Relaxed crystal structures

Ca4MnBN6 (I-42m), relaxed in r2SCAN:
{"group": "I-42m", "cell": {"a": 6.338, "c": 9.704}, "sites": [["Ca", "8i", 0.229, 0.229, 0.183], ["Mn", "2a", 0, 0, 0], ["B", "2b", 0, 0, 0.5], ["N", "4e", 0, 0, 0.3612], ["N", "8i", 0.153, 0.153, 0.9001]]}

Li2Ca5B2N6 (P2/m), relaxed in r2SCAN:
{"group": "P2/m", "cell": {"a": 7.166, "b": 3.514, "c": 8.121, "beta": 94.84}, "sites": [["Li", "2m", 0.3761, 0, 0.092], ["Ca", "1a", 0, 0, 0], ["Ca", "2n", 0.2285, 0.5, 0.3082], ["Ca", "2n", 0.2832, 0.5, 0.7584], ["B", "1c", 0, 0, 0.5], ["B", "1g", 0.5, 0, 0.5], ["N", "2m", 0.026, 0, 0.6662], ["N", "2m", 0.4839, 0, 0.3343], ["N", "2n", 0.2435, 0.5, 0.0335]]}

Li2Ca5B2N6 (P2/m), relaxed in r2SCAN:
{"group": "P2/m", "cell": {"a": 3.564, "b": 3.515, "c": 16.274, "beta": 95.67}, "sites": [["N", "1a", 0, 0, 0], ["Li", "2n", 0.2425, 0.5, 0.0447], ["Ca", "2m", 0.8277, 0, 0.1318], ["N", "2n", 0.3458, 0.5, 0.1671], ["B", "2n", 0.3859, 0.5, 0.2501], ["N", "2n", 0.4247, 0.5, 0.333], ["Ca", "2m", 0.9373, 0, 0.3611], ["N", "1c", 0, 0, 0.5], ["Ca", "1h", 0.5, 0.5, 0.5]]}

Li2Ca5B2N6 (C2), relaxed in r2SCAN:
{"group": "C2", "cell": {"a": 5.014, "b": 4.99, "c": 16.275, "beta": 96.32}, "sites": [["N", "2a", 0, 0, 0], ["Li", "4c", 0.805, 0.2929, 0.0434], ["Ca", "4c", 0.8629, 0.8132, 0.1276], ["N", "4c", 0.874, 0.3129, 0.1668], ["B", "4c", 0.9078, 0.3146, 0.25], ["N", "4c", 0.9408, 0.3158, 0.3329], ["Ca", "4c", 0.9501, 0.8155, 0.3609], ["N", "2b", 0, 0.8155, 0.5], ["Ca", "2b", 0, 0.3155, 0.5]]}

Ca5MgB2N6 (Pmm2), relaxed in r2SCAN:
{"group": "Pmm2", "cell": {"a": 3.492, "b": 16.201, "c": 3.496}, "sites": [["Ca", "1a", 0, 0, 0], ["Ca", "2h", 0.5, 0.1397, 0.4998], ["Ca", "2h", 0.5, 0.3647, 0.4952], ["Mg", "1b", 0, 0.5, 0.0438], ["B", "2g", 0, 0.2528, 0.9961], ["N", "1c", 0.5, 0, 0.5001], ["N", "1d", 0.5, 0.5, 0.3884], ["N", "2g", 0, 0.1698, 0.0003], ["N", "2g", 0, 0.3358, 0.9923]]}

Ca5MgB2N6 (Cmmm), relaxed in r2SCAN:
{"group": "Cmmm", "cell": {"a": 6.883, "b": 16.57, "c": 3.436}, "sites": [["Ca", "2a", 0, 0, 0], ["Ca", "8q", 0.2419, 0.3627, 0.5], ["Mg", "2b", 0.5, 0, 0], ["B", "4i", 0, 0.241, 0], ["N", "4h", 0.271, 0, 0.5], ["N", "4i", 0, 0.1598, 0], ["N", "4i", 0, 0.3218, 0]]}
